Relaxed point defects in Te3Sn2Li2 (P-3m1)

Each is one defect in a periodic cell, named by the atoms that it adds and removes. Nearby atoms may have rearranged, and its site needn't be the most stable one. Unless it was free, the lattice is the bulk crystal's, which may come from another functional.

One interstitial H atom (HLi14Sn14Te21, charge +1), loosely relaxed in r2SCAN:
50
Lattice="2.2582 11.734 0 -9.0328 7.8227 0 -2.2582 3.9113 11.4793" pbc="T T T"
Te -6.798 11.717 0.01
Sn -6.617 9.057 1.623
Sn -0.051 5.388 1.744
Sn -0.14 13.04 1.732
Sn -4.529 5.239 1.798
Sn -2.24 9.177 1.81
Sn -4.544 13.037 1.812
Sn -6.756 16.99 1.813
H -8.076 9.876 3.142
Te -2.316 6.56 3.766
Te -0.041 10.391 3.769
Te -4.55 10.456 3.751
Te -2.311 14.34 3.76
Te -6.782 14.375 3.757
Te -4.562 18.272 3.767
Te -9.425 10.639 3.951
Li -6.782 9.137 4.811
Li -4.556 5.225 4.855
Li -2.306 9.148 4.867
Li -0.183 12.887 4.897
Li -4.534 13.052 4.871
Li -9.015 13.268 4.893
Li -6.787 16.957 4.871
Li -4.522 10.444 6.531
Li -2.278 6.515 6.589
Li -0.006 10.377 6.587
Li -2.27 14.344 6.561
Li -6.738 14.351 6.557
Li -4.51 18.255 6.575
Li -9.045 10.455 6.704
Te -6.746 9.135 7.647
Te -2.264 9.125 7.684
Te -4.497 13.037 7.695
Te -0.014 13.003 7.704
Te -9.004 13.084 7.677
Te -6.758 16.946 7.685
Te -2.241 16.934 7.673
Sn -4.455 10.37 9.551
Sn -6.823 14.36 9.578
Sn -2.25 14.352 9.591
Sn -9.015 18.23 9.639
Sn -4.507 18.255 9.631
Sn -2.248 6.473 9.66
Sn -9.051 10.364 9.685
Te -4.526 7.834 11.465
Te -11.274 11.749 11.475
Te -6.79 11.73 11.457
Te -2.275 11.751 11.455
Te -4.54 15.662 11.452
Te -6.786 19.571 11.452

One interstitial H atom (HLi14Sn14Te21, charge -1), relaxed in r2SCAN:
50
Lattice="2.2582 11.734 0 -9.0328 7.8227 0 -2.2582 3.9113 11.4793" pbc="T T T"
Te -4.503 7.837 0.001
Te 0.034 7.885 0.003
Te 2.241 11.727 0.015
Sn -0.058 5.238 1.771
Sn -6.808 9.152 1.812
Sn -2.321 9.162 1.751
Sn -4.55 13.072 1.797
Sn -6.8 16.972 1.791
Sn -4.583 5.191 1.87
Sn -0.088 13.115 1.98
Te -9.094 10.603 3.615
Te -2.304 14.384 3.742
Te -4.543 18.256 3.749
Te -2.345 6.499 3.801
Te -4.595 10.434 3.793
Te -0.029 10.376 3.809
Te -6.824 14.295 3.797
Li -2.328 9.104 4.837
Li -6.785 16.848 4.835
Li -7.017 9.13 4.873
Li -4.524 13.046 4.859
Li -9.094 13.078 4.897
Li -4.647 5.29 4.97
Li -7.92 20.292 5.05
H -8.582 8.455 5.761
Li -5.389 18.84 6.426
Li -2.102 14.254 6.519
Li -2.256 6.475 6.612
Li -8.873 10.205 6.592
Li -0.05 10.327 6.611
Li -4.461 10.443 6.566
Li -6.744 14.262 6.623
Te -2.258 9.083 7.668
Te -9.013 12.961 7.67
Te -4.426 13.028 7.658
Te 0.06 12.979 7.723
Te -6.786 16.895 7.673
Te -2.229 16.909 7.724
Te -6.577 9.21 7.868
Sn -4.457 18.192 9.516
Sn -2.264 14.35 9.632
Sn -2.281 6.425 9.668
Sn -9.046 10.389 9.662
Sn -4.489 10.378 9.689
Sn -6.786 14.269 9.707
Sn -9.025 18.237 9.652
Te -4.522 7.785 11.465
Te -9.045 15.628 11.461
Te -4.541 15.63 11.47
Te -6.795 19.541 11.45

One interstitial H atom (HLi14Sn14Te21, atomic moments summing to 0.6 μB), loosely relaxed in r2SCAN:
50
Lattice="2.2582 11.734 0 -9.0328 7.8227 0 -2.2582 3.9113 11.4793" pbc="T T T"
Te -9.005 7.835 0.012
Te -6.805 11.684 0.029
Sn -4.514 5.251 1.736
Sn -6.64 9.048 1.701
Sn -0.073 5.286 1.826
Sn -2.242 9.174 1.789
Sn -4.536 13.026 1.84
Sn -0.075 13.102 1.842
Sn -6.76 16.988 1.785
H -7.873 9.788 2.92
Te -6.82 6.57 3.739
Te -2.318 6.608 3.741
Te -4.575 10.442 3.754
Te -0.027 10.434 3.762
Te -2.358 14.322 3.762
Te -6.811 14.355 3.778
Te -9.52 10.704 4.042
Li -7.037 9.297 4.71
Li -4.542 5.222 4.811
Li -6.773 16.961 4.846
Li -2.278 9.186 4.853
Li -4.567 13.026 4.892
Li -9.069 13.255 4.938
Li -0.197 12.948 4.952
Li -4.485 18.299 6.533
Li -2.276 6.516 6.573
Li -4.52 10.392 6.574
Li 0.035 10.375 6.567
Li -6.739 14.345 6.587
Li -2.279 14.339 6.588
Li -9.133 10.466 6.717
Te -4.497 5.205 7.645
Te -6.782 9.138 7.613
Te -2.195 9.093 7.637
Te -4.491 13.025 7.685
Te -0.029 12.972 7.739
Te -9 13.087 7.712
Te -6.725 16.949 7.668
Sn -2.209 6.486 9.649
Sn -4.506 10.383 9.613
Sn -6.787 14.348 9.634
Sn -2.259 14.323 9.648
Sn -9.051 18.208 9.632
Sn -4.493 18.247 9.601
Sn -9.014 10.367 9.698
Te -6.648 11.657 11.338
Te -4.523 7.83 11.467
Te -2.274 11.739 11.456
Te -4.525 15.691 11.464
Te -6.775 19.565 11.456
